Relaxed structures: P63/mmc Hf(0001) on Pmc21 AlInN2(110) [wurtzite (10-10)]

4 cells of Hf(0001) on 1 of AlInN2(110), with [1-100] along [001]; the film is strained by +4.2% and −2.6% in the plane and −0.6% along its normal. The learned potential PET-MAD placed the film on the substrate, for up to three pairs of terminations. DFT then relaxed up to 6 Å on each side of the interface, with the rest of the substrate held and the rest of the film rigid, and the same atoms of each slab alone.

The interface (14 Al, 20 Hf, 14 In and 28 N atoms), relaxed in r2SCAN+rVV10:
76
Lattice="5.3682 0 0 0 6.6342 0 0 0 44.8" pbc="T T F"
N 4.524 0.825 7.215
N 4.824 4.432 7.229
In 2.784 4.369 7.253
Al 2.799 0.988 7.524
In 5.324 2.567 8.014
Al 5.327 6.021 8.024
N 1.851 6.121 7.954
N 2.12 2.564 8.189
N 4.867 6.08 9.949
In 2.69 5.978 10.015
N 4.568 2.471 10.074
Al 2.7 2.615 10.06
N 1.886 1.12 10.847
Al 5.367 1.007 10.927
In 5.346 4.237 10.948
N 2.163 4.17 11.019
In 2.688 0.996 12.823
N 4.87 1.065 12.784
N 4.572 4.103 12.943
Al 2.695 4.236 12.868
N 1.888 2.763 13.708
Al 0.011 2.63 13.784
In 0.004 5.87 13.828
N 2.185 5.801 13.867
N 4.87 2.695 15.64
In 2.688 2.626 15.679
Al 2.695 5.865 15.723
N 4.572 5.733 15.799
Al 0.011 4.26 16.64
N 1.888 4.392 16.564
N 2.185 0.796 16.723
In 0.004 0.865 16.684
In 2.688 4.255 18.535
N 4.87 4.324 18.495
Al 2.695 0.861 18.579
N 4.572 0.728 18.655
N 1.888 6.022 19.42
In 0.004 2.495 19.54
Al 0.011 5.889 19.495
N 2.185 2.426 19.579
N 4.861 5.947 21.341
Al 2.697 2.487 21.429
In 2.681 5.888 21.4
N 4.578 2.378 21.509
Al 0.004 0.879 22.319
N 1.888 1.024 22.299
N 2.175 4.041 22.423
In 5.366 4.144 22.42
N 4.819 0.93 24.128
In 2.654 0.902 24.289
Al 2.664 4.105 24.267
N 4.54 4.004 24.396
Al 5.298 2.457 25.153
N 1.838 2.682 25.205
N 2.098 5.651 25.172
In 5.183 5.831 25.4
Hf 2.072 2.451 27.226
Hf 2.214 5.843 27.198
Hf 4.782 4.062 27.806
Hf 4.801 0.891 27.85
Hf 2.691 0.829 30.048
Hf 2.714 4.144 30.02
Hf 0.058 2.505 30.225
Hf 0.072 5.777 30.177
Hf 4.634 0.829 32.598
Hf 1.95 2.487 32.598
Hf 4.634 4.146 32.598
Hf 1.95 5.804 32.598
Hf 2.762 0.823 35.148
Hf 0.078 2.482 35.148
Hf 2.762 4.14 35.148
Hf 0.078 5.799 35.148
Hf 4.631 0.823 37.548
Hf 1.947 2.482 37.548
Hf 4.631 4.14 37.548
Hf 1.947 5.799 37.548

The slab of Pmc21 AlInN2(110) [wurtzite (10-10)] alone (14 Al, 14 In and 28 N atoms), relaxed in r2SCAN+rVV10:
56
Lattice="5.3682 0 0 0 6.6342 0 0 0 32" pbc="T T F"
N 4.524 0.825 7.033
N 4.824 4.432 7.047
In 2.784 4.369 7.071
Al 2.799 0.988 7.343
In 5.324 2.567 7.832
Al 5.327 6.021 7.842
N 1.851 6.121 7.772
N 2.12 2.564 8.007
In 2.69 5.978 9.833
N 4.867 6.08 9.767
N 4.568 2.471 9.892
Al 2.7 2.615 9.879
Al 5.367 1.007 10.745
N 1.886 1.12 10.665
N 2.163 4.17 10.837
In 5.346 4.237 10.766
In 2.688 0.996 12.641
N 4.87 1.065 12.602
Al 2.695 4.236 12.685
N 4.572 4.103 12.761
N 1.888 2.763 13.526
Al 0.011 2.63 13.602
In 0.004 5.87 13.646
N 2.185 5.801 13.685
In 2.688 2.626 15.497
N 4.87 2.695 15.458
Al 2.695 5.865 15.541
N 4.572 5.733 15.617
N 1.888 4.392 16.382
N 2.185 0.796 16.541
In 0.004 0.865 16.502
Al 0.011 4.26 16.458
N 4.87 4.324 18.313
Al 2.695 0.861 18.397
In 2.688 4.255 18.353
N 4.572 0.728 18.473
N 1.888 6.022 19.238
Al 0.011 5.889 19.313
N 2.185 2.426 19.397
In 0.004 2.495 19.358
In 2.663 5.894 21.239
N 4.849 5.954 21.159
N 4.569 2.369 21.338
Al 2.68 2.485 21.259
Al 0.014 0.872 22.124
N 1.879 1.026 22.107
N 2.179 4.045 22.233
In 0.007 4.147 22.175
N 4.81 0.922 23.992
In 2.647 0.933 24.174
N 4.534 4.008 24.226
Al 2.639 4.106 24.166
Al 0.115 2.504 24.659
N 2.145 5.698 24.949
In 0.103 5.757 24.944
N 1.837 2.674 24.983

The strained slab of P63/mmc Hf(0001) alone (20 Hf atoms), relaxed in r2SCAN+rVV10:
20
Lattice="5.3682 0 0 0 6.6342 0 0 0 23.04" pbc="T T F"
Hf 4.569 0.83 6.626
Hf 1.884 2.488 6.625
Hf 4.57 4.146 6.626
Hf 1.885 5.806 6.625
Hf 2.692 0.83 8.973
Hf 0.007 2.488 8.973
Hf 2.692 4.147 8.972
Hf 0.007 5.805 8.973
Hf 4.601 0.831 11.519
Hf 1.917 2.489 11.519
Hf 4.601 4.148 11.519
Hf 1.917 5.806 11.519
Hf 2.729 0.825 14.069
Hf 0.045 2.483 14.069
Hf 2.729 4.142 14.069
Hf 0.045 5.801 14.069
Hf 4.599 0.825 16.469
Hf 1.915 2.484 16.469
Hf 4.599 4.142 16.469
Hf 1.915 5.801 16.469
